Relaxed structures: Fm-3m BaSe(100) on Pm-3m BaSnO3(100)

4 cells of BaSe(100) on 5 of BaSnO3(100), with [01-1] along [012]; the film is strained by −1.4% and −1.4% in the plane and +0.7% along its normal. The learned potential PET-MAD placed the film on the substrate, for up to three pairs of terminations. DFT then relaxed up to 6 Å on each side of the interface, with the rest of the substrate held and the rest of the film rigid, and the same atoms of each slab alone.

The interface (49 Ba, 75 O, 24 Se and 25 Sn atoms), relaxed in r2SCAN+rVV10:
173
Lattice="4.1233 8.2465 0 -8.2465 4.1233 0 0 0 51.2" pbc="T T F"
O -2.065 2.06 6.604
O -6.188 6.183 6.604
O -2.065 6.183 6.604
O 2.059 6.183 6.604
O -2.065 10.307 6.604
Ba -8.245 4.122 6.728
Ba -4.122 4.122 6.728
Ba 0.001 4.122 6.728
Ba -4.122 8.245 6.728
Ba 0.001 8.245 6.728
Sn -2.063 2.059 8.643
Sn -6.186 6.183 8.643
Sn -2.063 6.183 8.643
Sn 2.061 6.183 8.643
Sn -2.063 10.306 8.643
O 0 2.06 8.665
O -6.184 4.122 8.665
O -2.061 4.122 8.665
O -4.123 6.183 8.665
O 0 6.183 8.665
O -6.184 8.245 8.665
O -2.061 8.245 8.665
O 2.062 8.245 8.665
O -4.123 10.307 8.665
O 0 10.307 8.665
O -2.063 2.062 10.714
Ba -4.126 4.12 10.743
Ba -0.003 4.12 10.743
O -6.186 6.185 10.714
O -2.063 6.185 10.714
O 2.061 6.185 10.714
Ba -4.126 8.244 10.743
Ba -0.002 8.244 10.743
Ba 4.121 8.244 10.743
O -2.063 10.309 10.714
O -4.123 2.062 12.777
Sn -2.062 2.062 12.777
O 0 2.062 12.777
O -6.185 4.123 12.777
O -2.062 4.123 12.777
O 2.062 4.123 12.777
Sn -6.185 6.185 12.777
O -4.123 6.185 12.777
Sn -2.062 6.185 12.777
O 0 6.185 12.777
Sn 2.062 6.185 12.777
O -2.062 8.247 12.777
O 2.062 8.246 12.777
O -4.123 10.308 12.777
Sn -2.062 10.308 12.777
Ba 0 0 14.839
O -2.062 2.062 14.839
Ba -4.123 4.123 14.839
Ba 0 4.123 14.839
O -6.185 6.185 14.839
O -2.062 6.185 14.839
O 2.062 6.185 14.839
Ba -4.123 8.246 14.839
Ba 0 8.246 14.839
O -2.062 10.308 14.839
O -4.123 2.062 16.9
Sn -2.062 2.062 16.9
O 0 2.062 16.9
O -6.185 4.123 16.9
O -2.062 4.123 16.9
O 2.062 4.123 16.9
Sn -6.185 6.185 16.9
O -4.123 6.185 16.9
Sn -2.062 6.185 16.9
O 0 6.185 16.9
Sn 2.062 6.185 16.9
O -2.062 8.247 16.9
O 2.062 8.246 16.9
O -4.123 10.308 16.9
Sn -2.062 10.308 16.9
Ba 0 0 18.962
O -2.062 2.062 18.962
Ba -4.123 4.123 18.962
Ba 0 4.123 18.962
O -6.185 6.185 18.962
O -2.062 6.185 18.962
O 2.062 6.185 18.962
Ba -4.123 8.246 18.962
Ba 0 8.246 18.962
O -2.062 10.308 18.962
O -4.127 2.071 20.975
Sn -2.072 2.065 21.012
O 0.008 2.093 21.046
O -6.216 4.131 21.046
Sn -6.185 6.185 21.039
O -4.131 6.154 21.046
Sn -2.05 6.182 21.012
O 0.005 6.176 20.977
Sn 2.066 6.196 21.013
O -6.154 8.239 21.047
O -2.071 8.242 20.975
O 2.072 8.251 20.976
Sn -2.065 10.297 21.011
O -2.062 4.124 21.068
O -4.123 10.308 21.068
O -1.902 10.267 23.048
Ba 0.02 0.082 23.116
O -2.104 1.905 23.051
Ba -4.203 4.145 23.114
Ba 0.083 4.103 23.117
O 1.906 6.228 23.054
O -2.02 6.343 23.052
Ba -4.145 8.165 23.116
Ba 0.002 8.245 23.106
O -6.184 6.183 23.229
O -2.062 4.124 24.636
O -4.12 10.308 24.636
Sn -2.124 2.149 25.047
Sn -1.999 6.099 25.048
Sn -2.145 10.246 25.042
Sn 2.152 6.247 25.052
O -4.166 2.15 25.263
O -0.08 2.092 25.29
O -6.213 4.042 25.296
O 2.091 4.202 25.291
O 0.043 6.096 25.268
O -4.044 6.157 25.296
O -2.151 8.205 25.265
O 2.149 8.29 25.267
Sn -6.186 6.185 25.36
Ba -1.008 0.872 27.902
Ba -5.008 3.13 27.898
Se -2.074 4.12 27.871
Ba 0.856 5.117 27.897
Ba -3.144 7.377 27.894
Se -4.15 10.307 27.871
Se -6.196 6.185 28.016
Se -0.016 8.248 28.225
Se -1.018 1.034 31.261
Se -5.172 3.119 31.259
Ba -2.076 4.124 31.26
Se 1.019 5.128 31.261
Ba -6.198 6.186 31.324
Se -3.133 7.213 31.259
Ba -0.014 8.247 31.32
Ba -4.138 10.308 31.26
Ba -1.045 1.031 34.593
Ba -5.168 3.093 34.593
Se -2.075 4.123 34.593
Ba 1.017 5.154 34.593
Se -6.199 6.185 34.593
Ba -3.106 7.216 34.593
Se -0.014 8.247 34.593
Se -4.137 10.308 34.593
Se -1.045 1.031 37.92
Se -5.168 3.093 37.92
Ba -2.075 4.123 37.92
Se 1.017 5.154 37.92
Ba -6.199 6.185 37.92
Se -3.106 7.216 37.92
Ba -0.014 8.247 37.92
Ba -4.137 10.308 37.92
Se -2.073 4.127 41.248
Se -6.196 6.189 41.248
Se -0.011 8.25 41.248
Se -4.135 10.312 41.248
Ba -1.042 1.034 41.252
Ba -5.165 3.095 41.252
Ba 1.02 5.157 41.252
Ba -3.104 7.219 41.252
Se -1.042 1.032 44.521
Se -5.165 3.094 44.521
Ba -2.073 4.124 44.5
Se 1.02 5.155 44.521
Ba -6.196 6.185 44.5
Se -3.103 7.217 44.521
Ba -0.012 8.247 44.5
Ba -4.135 10.309 44.5

The strained slab of Fm-3m BaSe(100) alone (24 Ba and 24 Se atoms), relaxed in r2SCAN+rVV10:
48
Lattice="4.1233 8.2465 0 -8.2465 4.1233 0 0 0 30.24" pbc="T T F"
Ba -1.038 1.029 6.877
Ba -5.159 3.094 6.873
Se -2.068 4.124 6.854
Ba 1.024 5.154 6.874
Se -6.191 6.184 6.853
Ba -3.098 7.216 6.874
Se -0.006 8.247 6.854
Se -4.129 10.309 6.854
Se -1.038 1.033 10.132
Se -5.161 3.094 10.129
Ba -2.07 4.123 10.126
Se 1.023 5.155 10.129
Ba -6.192 6.184 10.123
Se -3.1 7.217 10.13
Ba -0.008 8.246 10.125
Ba -4.13 10.308 10.125
Ba -1.04 1.031 13.459
Ba -5.163 3.092 13.459
Se -2.071 4.123 13.459
Ba 1.022 5.154 13.459
Se -6.194 6.185 13.459
Ba -3.101 7.216 13.459
Se -0.009 8.247 13.459
Se -4.132 10.308 13.459
Se -1.04 1.031 16.786
Se -5.163 3.092 16.786
Ba -2.071 4.123 16.786
Se 1.022 5.154 16.786
Ba -6.194 6.185 16.786
Se -3.101 7.216 16.786
Ba -0.009 8.247 16.786
Ba -4.132 10.308 16.786
Ba -1.037 1.034 20.118
Ba -5.16 3.095 20.118
Se -2.068 4.127 20.114
Ba 1.024 5.157 20.118
Se -6.191 6.189 20.114
Ba -3.099 7.218 20.118
Se -0.006 8.25 20.114
Se -4.13 10.312 20.114
Se -1.037 1.032 23.387
Se -5.16 3.094 23.387
Ba -2.068 4.123 23.366
Se 1.025 5.155 23.387
Ba -6.192 6.185 23.366
Se -3.099 7.217 23.387
Ba -0.007 8.247 23.366
Ba -4.13 10.308 23.366

The interface (49 Ba, 75 O, 24 Se and 25 Sn atoms), relaxed in r2SCAN+rVV10:
173
Lattice="4.1233 8.2465 0 -8.2465 4.1233 0 0 0 51.2" pbc="T T F"
Sn -2.063 2.06 6.533
O -0.001 2.059 6.514
O -6.182 4.122 6.514
O -2.059 4.122 6.514
Sn -6.187 6.184 6.533
O -4.124 6.182 6.514
Sn -2.063 6.184 6.533
O -0.001 6.182 6.514
Sn 2.06 6.184 6.533
O -6.182 8.245 6.514
O -2.059 8.245 6.514
O 2.064 8.245 6.514
O -4.124 10.306 6.514
Sn -2.063 10.307 6.533
O -0.001 10.306 6.514
Ba -4.125 4.12 8.505
Ba -0.002 4.12 8.505
Ba -4.125 8.243 8.505
Ba -0.002 8.243 8.505
Ba 4.122 8.243 8.505
O -2.062 2.061 8.559
O -6.185 6.184 8.559
O -2.062 6.184 8.559
O 2.062 6.184 8.559
O -2.062 10.307 8.559
O -4.123 2.061 10.615
Sn -2.061 2.06 10.621
O 0.001 2.061 10.615
O -6.183 4.122 10.616
O -2.059 4.122 10.616
Sn -6.184 6.183 10.621
O -4.123 6.184 10.615
Sn -2.061 6.183 10.621
O 0.001 6.184 10.615
Sn 2.062 6.183 10.621
O -6.183 8.245 10.616
O -2.059 8.245 10.616
O 2.064 8.245 10.616
O -4.122 10.308 10.615
Sn -2.061 10.306 10.621
Ba 0 0 12.675
O -2.062 2.062 12.675
Ba -4.123 4.123 12.675
Ba 0 4.123 12.675
O -6.185 6.185 12.675
O -2.062 6.185 12.675
O 2.062 6.185 12.675
Ba -4.123 8.246 12.675
Ba 0 8.246 12.675
O -2.062 10.308 12.675
O -4.123 2.062 14.737
Sn -2.062 2.062 14.737
O 0 2.062 14.737
O -6.185 4.123 14.737
O -2.062 4.123 14.737
O 2.062 4.123 14.737
Sn -6.185 6.185 14.737
O -4.123 6.185 14.737
Sn -2.062 6.185 14.737
O 0 6.185 14.737
Sn 2.062 6.185 14.737
O -2.062 8.247 14.737
O 2.062 8.246 14.737
O -4.123 10.308 14.737
Sn -2.062 10.308 14.737
Ba 0 0 16.799
O -2.062 2.062 16.799
Ba -4.123 4.123 16.799
Ba 0 4.123 16.799
O -6.185 6.185 16.799
O -2.062 6.185 16.799
O 2.062 6.185 16.799
Ba -4.123 8.246 16.799
Ba 0 8.246 16.799
O -2.062 10.308 16.799
O -4.123 2.062 18.86
Sn -2.062 2.062 18.86
O 0 2.062 18.86
O -6.185 4.123 18.86
O -2.062 4.123 18.86
O 2.062 4.123 18.86
Sn -6.185 6.185 18.86
O -4.123 6.185 18.86
Sn -2.062 6.185 18.86
O 0 6.185 18.86
Sn 2.062 6.185 18.86
O -2.062 8.247 18.86
O 2.062 8.246 18.86
O -4.123 10.308 18.86
Sn -2.062 10.308 18.86
O -2.072 2.054 20.934
Ba -4.11 4.112 20.895
Ba -0.003 4.124 20.898
O -6.191 6.208 20.903
O -2.052 6.161 20.912
O 2.071 6.195 20.934
Ba 4.109 8.238 20.899
Ba -4.131 8.258 20.895
Ba 0.012 8.251 20.901
O -2.063 10.304 20.914
O -0.001 2.071 22.928
O -6.187 4.1 22.873
O -4.122 6.184 22.91
O -0.008 6.174 22.944
O -2.065 8.275 22.894
Sn -2.034 2.045 23.039
O -4.085 2.078 23.014
O -2.056 4.124 23.027
O 2.058 4.121 22.994
Sn -6.19 6.156 22.951
Sn -2.059 6.217 22.972
Sn 2.029 6.189 23.039
O 2.064 8.238 23.032
O -4.154 10.291 23.034
Sn -2.053 10.311 22.985
Ba -0.006 4.093 24.886
Ba -4.035 4.202 24.877
Ba -4.22 8.2 24.871
Ba -0.081 8.327 24.933
Ba -4.023 12.274 24.922
O -6.157 6.069 24.953
O -2.118 6.327 24.987
O -2.032 10.34 25.012
O -1.911 2.05 25.135
O 1.909 6.129 25.134
Ba -1.172 1.904 27.935
Ba 1.176 6.012 27.94
Se -2.099 4.906 28.144
Se -6.161 7.079 28.149
Se -0.028 9.063 28.242
Se -4.098 11.161 28.205
Ba -5.24 3.932 28.357
Ba -3.02 7.987 28.352
Se -1.039 1.856 31.427
Se 1.03 5.989 31.429
Ba -6.226 7.039 31.45
Se -5.163 3.925 31.506
Ba -2.029 4.926 31.455
Se -3.091 8.036 31.505
Ba 0.029 9.059 31.501
Ba -4.16 11.151 31.485
Ba -1.035 1.857 34.793
Ba -5.158 3.918 34.793
Se -2.066 4.949 34.793
Ba 1.027 5.98 34.793
Se -6.189 7.011 34.793
Ba -3.096 8.041 34.793
Se -0.004 9.072 34.793
Se -4.127 11.134 34.793
Se -1.035 1.857 38.12
Se -5.158 3.918 38.12
Ba -2.066 4.949 38.12
Se 1.027 5.98 38.12
Ba -6.189 7.011 38.12
Se -3.096 8.041 38.12
Ba -0.004 9.072 38.12
Ba -4.127 11.134 38.12
Se -2.063 4.953 41.448
Se -6.186 7.014 41.448
Se -0.001 9.076 41.448
Se -4.125 11.138 41.448
Ba -1.032 1.859 41.452
Ba -5.155 3.921 41.452
Ba 1.029 5.982 41.452
Ba -3.094 8.044 41.452
Se -1.032 1.857 44.721
Se -5.155 3.919 44.721
Ba -2.063 4.949 44.7
Se 1.03 5.981 44.721
Ba -6.187 7.011 44.7
Se -3.094 8.042 44.721
Ba -0.002 9.072 44.7
Ba -4.125 11.134 44.7
